Relaxed structures: P63mc ZnS(0001)A [4H polytype] on F-43m AlP(111)B

4 cells of ZnS(0001)A on 4 of AlP(111)B, with [2-1-10] along [10-1]; the film is strained by +1.8% and +1.8% in the plane and −1.0% along its normal. The learned potential PET-MAD placed the film on the substrate, for up to three pairs of terminations. DFT then relaxed up to 6 Å on each side of the interface, with the rest of the substrate held and the rest of the film rigid, and the same atoms of each slab alone.

The interface (28 Al, 28 P, 32 S and 32 Zn atoms), relaxed in r2SCAN+rVV10:
120
Lattice="7.7267 0 0 -3.8633 6.6915 0 0 0 60.48" pbc="T T F"
P 0.004 4.456 7.114
Al 1.579 3.549 8.809
Al -1.574 3.55 8.804
Al 0.003 6.277 8.803
Al 0.002 0.003 9.335
P 2 1.153 9.476
P 5.73 1.154 9.474
P 3.866 4.387 9.473
P 0.002 4.46 10.249
Al 1.956 1.13 11.971
Al 5.772 1.129 11.97
Al 3.864 4.434 11.969
Al 0.001 4.46 12.445
P 0 2.231 12.861
P 3.863 2.231 12.861
P -1.932 5.576 12.861
P 1.932 5.576 12.861
Al 0 2.231 15.226
Al 3.863 2.231 15.226
Al -1.932 5.576 15.226
Al 1.932 5.576 15.226
P 0 0 16.015
P 3.863 0 16.015
P -1.932 3.346 16.015
P 1.932 3.346 16.015
Al 0 0 18.381
Al 3.863 0 18.381
Al -1.932 3.346 18.381
Al 1.932 3.346 18.381
P 1.932 1.115 19.169
P 5.795 1.115 19.169
P 0 4.461 19.169
P 3.863 4.461 19.169
Al 1.932 1.115 21.535
Al 5.795 1.115 21.535
Al 0 4.461 21.535
Al 3.863 4.461 21.535
P 0 2.231 22.324
P 3.863 2.231 22.324
P -1.932 5.576 22.324
P 1.932 5.576 22.324
Al -0.002 2.221 24.686
Al 3.861 2.228 24.699
Al -1.941 5.577 24.686
Al 1.935 5.578 24.686
P -1.923 3.349 25.48
P 1.918 3.35 25.48
P -0.003 6.676 25.48
P 3.861 6.689 25.471
Al 3.859 0.053 27.84
Al 1.977 3.313 27.84
Al 5.742 3.313 27.84
Al 3.859 6.687 27.841
P 1.916 1.104 28.647
P 5.803 1.104 28.647
S -0.004 4.457 28.607
P 3.859 4.47 28.647
Zn 1.944 1.119 30.994
Zn 5.775 1.119 30.994
Zn 3.86 4.437 30.994
Zn -0.004 4.455 31.115
S -0.004 2.222 31.766
S 3.86 2.225 31.794
S -1.937 5.571 31.766
S 1.93 5.571 31.766
Zn -0.003 2.226 34.099
Zn 3.86 2.223 34.111
Zn -1.933 5.568 34.099
Zn 1.927 5.568 34.099
S 1.927 3.34 34.84
S 5.794 3.34 34.84
S -0.003 6.682 34.84
S 3.86 6.684 34.83
Zn 1.929 3.338 37.172
Zn 5.793 3.338 37.172
Zn -0.002 6.684 37.172
Zn 3.861 6.684 37.172
S -0.002 2.223 37.912
S 3.861 2.223 37.912
S -1.934 5.569 37.912
S 1.929 5.569 37.912
Zn -0.002 2.224 40.242
Zn 3.861 2.224 40.242
Zn -1.934 5.569 40.242
Zn 1.93 5.569 40.242
S 1.93 1.108 40.984
S 5.793 1.108 40.984
S -0.002 4.454 40.984
S 3.861 4.454 40.984
Zn 1.929 1.108 43.32
Zn 5.793 1.108 43.32
Zn -0.002 4.454 43.32
Zn 3.861 4.454 43.32
S -0.002 2.223 44.06
S 3.861 2.223 44.06
S -1.934 5.569 44.06
S 1.929 5.569 44.06
Zn -0.002 2.223 46.39
Zn 3.862 2.223 46.39
Zn -1.934 5.569 46.39
Zn 1.93 5.569 46.39
S 1.93 3.338 47.132
S 5.793 3.338 47.132
S -0.002 6.684 47.132
S 3.861 6.684 47.132
Zn 3.861 0.015 49.473
Zn 1.945 3.331 49.472
Zn 5.776 3.333 49.473
Zn 3.858 6.687 49.453
S -0.004 2.242 50.217
S 3.86 2.226 50.191
S -1.923 5.566 50.216
S 1.914 5.562 50.218
Zn -0.003 1.763 52.483
Zn 3.861 2.233 52.545
Zn -2.343 5.812 52.481
Zn 2.332 5.81 52.482
S 1.959 1.134 53.376
S 5.763 1.132 53.382
S 3.859 4.427 53.382

The strained slab of P63mc ZnS(0001)A [4H polytype] alone (32 S and 32 Zn atoms), relaxed in r2SCAN+rVV10:
64
Lattice="7.7267 0 0 -3.8633 6.6915 0 0 0 38.4" pbc="T T F"
S 0 6.682 7.208
Zn 2.181 0.962 8.632
Zn 5.545 0.962 8.633
Zn 0 4.74 8.632
S -0.001 2.22 9.092
Zn 3.863 4.452 9.497
S 3.862 2.245 9.69
S -1.953 5.554 9.69
S 1.952 5.554 9.691
Zn -0.002 2.22 11.53
Zn 3.863 2.234 12.004
Zn -1.944 5.559 12.004
Zn 1.943 5.558 12.005
S 0 0.057 12.614
S -1.874 3.301 12.614
S 1.872 3.3 12.614
S 0 6.681 12.663
Zn 1.932 3.333 14.96
Zn 5.796 3.333 14.96
Zn 0.001 6.679 14.96
Zn 3.864 6.679 14.96
S 0.001 2.218 15.701
S 3.864 2.218 15.701
S -1.931 5.564 15.701
S 1.932 5.564 15.701
Zn 0.001 2.219 18.031
Zn 3.864 2.219 18.031
Zn -1.931 5.564 18.031
Zn 1.932 5.564 18.031
S 1.932 1.103 18.772
S 5.796 1.103 18.772
S 0.001 4.449 18.772
S 3.864 4.449 18.772
Zn 1.932 1.103 21.109
Zn 5.796 1.103 21.109
Zn 0.001 4.449 21.109
Zn 3.864 4.449 21.109
S 0.001 2.218 21.849
S 3.864 2.218 21.849
S -1.931 5.564 21.849
S 1.932 5.564 21.849
Zn 0.001 2.218 24.179
Zn 3.864 2.218 24.179
Zn -1.931 5.564 24.179
Zn 1.933 5.564 24.179
S 1.933 3.333 24.921
S 5.796 3.333 24.921
S 0.001 6.679 24.921
S 3.864 6.679 24.921
Zn 3.861 6.683 27.242
Zn 3.863 0.01 27.262
Zn 1.948 3.326 27.261
Zn 5.779 3.329 27.261
S -0.001 2.237 28.006
S 3.863 2.221 27.98
S -1.92 5.561 28.005
S 1.917 5.557 28.007
Zn 0 1.758 30.271
Zn 3.864 2.228 30.334
Zn -2.34 5.807 30.27
Zn 2.335 5.805 30.271
S 1.962 1.129 31.165
S 5.765 1.127 31.171
S 3.862 4.422 31.17

The interface (28 Al, 28 P, 32 S and 32 Zn atoms), relaxed in r2SCAN+rVV10:
120
Lattice="7.7267 0 0 -3.8633 6.6915 0 0 0 60.48" pbc="T T F"
P 0.004 4.456 7.109
Al 1.579 3.549 8.804
Al -1.574 3.55 8.799
Al 0.003 6.277 8.798
Al 0.002 0.003 9.33
P 2 1.153 9.471
P 5.73 1.154 9.469
P 3.866 4.387 9.468
P 0.002 4.46 10.244
Al 1.956 1.13 11.966
Al 5.772 1.129 11.965
Al 3.864 4.434 11.964
Al 0.001 4.46 12.44
P 0 2.231 12.856
P 3.863 2.231 12.856
P -1.932 5.576 12.856
P 1.932 5.576 12.856
Al 0 2.231 15.221
Al 3.863 2.231 15.221
Al -1.932 5.576 15.221
Al 1.932 5.576 15.221
P 0 0 16.01
P 3.863 0 16.01
P -1.932 3.346 16.01
P 1.932 3.346 16.01
Al 0 0 18.376
Al 3.863 0 18.376
Al -1.932 3.346 18.376
Al 1.932 3.346 18.376
P 1.932 1.115 19.164
P 5.795 1.115 19.164
P 0 4.461 19.164
P 3.863 4.461 19.164
Al 1.932 1.115 21.53
Al 5.795 1.115 21.53
Al 0 4.461 21.53
Al 3.863 4.461 21.53
P 0 2.231 22.319
P 3.863 2.231 22.319
P -1.932 5.576 22.319
P 1.932 5.576 22.319
Al -0.002 2.224 24.681
Al 3.861 2.23 24.694
Al -1.94 5.58 24.681
Al 1.936 5.58 24.681
P 7.725 0 25.466
P -1.923 3.352 25.474
P 1.919 3.352 25.475
P -0.002 6.679 25.474
Al 7.724 0 27.835
Al 3.861 0.057 27.834
Al 1.978 3.318 27.835
Al 5.743 3.318 27.835
P 1.917 1.108 28.641
P 5.804 1.108 28.641
S -0.003 4.461 28.604
P 3.861 4.475 28.641
Zn 1.946 1.125 30.987
Zn 5.777 1.125 30.986
Zn 3.861 4.443 30.987
Zn -0.002 4.461 31.112
S -0.002 2.228 31.762
S 3.862 2.231 31.789
S -1.936 5.578 31.762
S 1.933 5.578 31.761
Zn 0 2.23 34.099
Zn 3.863 2.23 34.109
Zn -1.931 5.575 34.099
Zn 1.931 5.575 34.099
S 1.929 1.113 34.842
S 5.798 1.113 34.842
S 0 4.46 34.841
S 3.863 4.463 34.842
Zn 1.932 1.114 37.17
Zn 5.796 1.114 37.17
Zn 0.001 4.46 37.17
Zn 3.864 4.46 37.17
S -1.931 3.345 37.912
S 1.933 3.345 37.912
S -3.862 6.691 37.912
S 0.001 6.691 37.912
Zn -1.931 3.344 40.248
Zn 1.933 3.344 40.248
Zn -3.862 6.69 40.248
Zn 0.001 6.69 40.248
S 1.932 1.114 40.988
S 5.796 1.114 40.988
S 0.001 4.46 40.988
S 3.864 4.46 40.988
Zn 1.933 1.113 43.318
Zn 5.796 1.113 43.318
Zn 0.001 4.459 43.318
Zn 3.865 4.459 43.318
S 0.001 2.229 44.06
S 3.864 2.229 44.06
S -1.931 5.574 44.06
S 1.933 5.574 44.06
Zn 0.001 2.229 46.397
Zn 3.864 2.229 46.397
Zn -1.931 5.575 46.397
Zn 1.933 5.575 46.397
S 1.933 1.114 47.137
S 5.796 1.114 47.137
S 0.001 4.46 47.137
S 3.864 4.46 47.137
Zn 1.918 1.109 49.466
Zn 5.81 1.111 49.465
Zn 0 4.465 49.483
Zn 3.863 4.481 49.466
S 0 0.004 50.178
S 3.864 0.003 50.218
S -1.93 3.35 50.217
S 1.93 3.348 50.218
Zn -0.002 0.007 52.538
Zn 3.861 0.469 52.488
Zn 2.339 3.117 52.49
Zn 5.389 3.119 52.489
S 1.898 1.103 53.384
S 5.824 1.103 53.384
S 3.863 4.504 53.386

The strained slab of P63mc ZnS(0001)A [4H polytype] alone (32 S and 32 Zn atoms), relaxed in r2SCAN+rVV10:
64
Lattice="7.7267 0 0 -3.8633 6.6915 0 0 0 38.4" pbc="T T F"
S 3.867 0.002 7.196
Zn 2.188 0.971 8.622
Zn 5.547 0.971 8.623
Zn 0.004 4.755 8.622
S 0.003 2.231 9.087
Zn 3.867 4.462 9.539
S 3.867 2.251 9.69
S -1.945 5.568 9.69
S 1.952 5.568 9.691
Zn 0.005 2.229 11.524
Zn 3.868 2.189 12.007
Zn -1.892 5.595 12.006
Zn 1.901 5.595 12.008
S 1.878 1.148 12.622
S 5.859 1.148 12.622
S 0.004 4.391 12.622
S 3.868 4.46 12.68
Zn 1.937 1.112 14.965
Zn 5.801 1.112 14.965
Zn 0.006 4.458 14.965
Zn 3.869 4.458 14.965
S -1.926 3.343 15.707
S 1.938 3.343 15.707
S -3.858 6.689 15.707
S 0.006 6.689 15.707
Zn -1.926 3.342 18.043
Zn 1.938 3.342 18.043
Zn -3.858 6.688 18.043
Zn 0.006 6.688 18.043
S 1.937 1.112 18.784
S 5.801 1.112 18.784
S 0.006 4.457 18.784
S 3.869 4.457 18.784
Zn 1.938 1.111 21.114
Zn 5.801 1.111 21.114
Zn 0.006 4.457 21.114
Zn 3.87 4.457 21.114
S 0.006 2.227 21.856
S 3.869 2.227 21.856
S -1.926 5.572 21.856
S 1.938 5.572 21.856
Zn 0.006 2.227 24.192
Zn 3.869 2.227 24.192
Zn -1.926 5.573 24.192
Zn 1.937 5.573 24.192
S 1.938 1.112 24.932
S 5.801 1.112 24.932
S 0.006 4.457 24.932
S 3.869 4.457 24.932
Zn 1.923 1.107 27.261
Zn 5.815 1.109 27.261
Zn 0.005 4.463 27.278
Zn 3.868 4.479 27.261
S 0.005 0.002 27.973
S 3.869 0.001 28.013
S -1.925 3.348 28.013
S 1.935 3.346 28.013
Zn 0.003 0.005 30.334
Zn 3.865 0.467 30.284
Zn 2.344 3.115 30.285
Zn 5.394 3.117 30.285
S 1.903 1.101 31.18
S 5.829 1.101 31.179
S 3.868 4.502 31.181
